Relaxed surfaces of Nb2C (P-3m1)

Miller indices refer to the conventional cell with roughly a = 3.1 Å, c = 5.0 Å. A slab's termination, or an adsorbate's site, needn't be the most stable one. Unless it was free, the lattice is the bulk crystal's, which may come from another functional.

A (0001) slab with CO added as an adsorbate (C7Nb12O), relaxed in RPBE with the first 9 atoms held:
20
Lattice="0 5.4586 0 -4.7273 2.7293 0 0 0 22.2896" pbc="T T F"
Nb -1.576 0.91 6.185
Nb -3.152 3.639 6.185
Nb 0 3.639 6.185
C 0 0 7.379
C -1.576 2.729 7.379
C -3.152 5.459 7.379
Nb -3.152 1.82 8.617
Nb 0 1.82 8.617
Nb -1.576 4.549 8.617
Nb -1.577 6.368 11.123
Nb -3.166 3.638 11.174
Nb -0.008 3.627 11.174
C -1.594 2.701 12.387
C -3.148 5.46 12.404
C -0.034 5.457 12.387
Nb -1.6 4.582 13.613
Nb -3.135 7.24 13.613
Nb -0.114 1.754 13.669
C -1.439 0.988 15.017
O -2.484 5.844 15.484

A (0001) slab with CO added as an adsorbate (C7Nb12O), relaxed in RPBE with the first 9 atoms held:
20
Lattice="0 5.4586 0 -4.7273 2.7293 0 0 0 22.2896" pbc="T T F"
Nb -1.576 0.91 6.185
Nb -3.152 3.639 6.185
Nb 0 3.639 6.185
C 0 0 7.379
C -1.576 2.729 7.379
C -3.152 5.459 7.379
Nb -3.152 1.82 8.617
Nb 0 1.82 8.617
Nb -1.576 4.549 8.617
Nb -3.139 3.646 11.166
Nb -0.012 3.622 11.173
Nb -1.596 6.367 11.173
C -4.726 2.73 12.322
C -1.574 2.717 12.418
C -3.162 5.466 12.418
Nb -0.003 1.768 13.61
Nb -1.527 4.577 13.638
Nb -3.198 7.301 13.61
C -0.263 5.307 15.081
O -3.94 3.184 15.491

A (0001) slab with CO added as an adsorbate (C7Nb12O), relaxed in RPBE with the first 9 atoms held:
20
Lattice="0 5.4586 0 -4.7273 2.7293 0 0 0 22.2896" pbc="T T F"
Nb -1.576 0.91 6.185
Nb -3.152 3.639 6.185
Nb 0 3.639 6.185
C 0 0 7.379
C -1.576 2.729 7.379
C -3.152 5.459 7.379
Nb -3.152 1.82 8.617
Nb 0 1.82 8.617
Nb -1.576 4.549 8.617
Nb -1.569 0.914 11.175
Nb -3.159 3.643 11.175
Nb 0 3.631 11.175
C -1.585 2.734 12.417
C 0 5.448 12.417
C -3.143 5.464 12.417
Nb -3.152 1.82 13.611
Nb 0 1.82 13.629
Nb -1.576 4.549 13.611
C 0 1.82 15.762
O 0 1.82 16.929
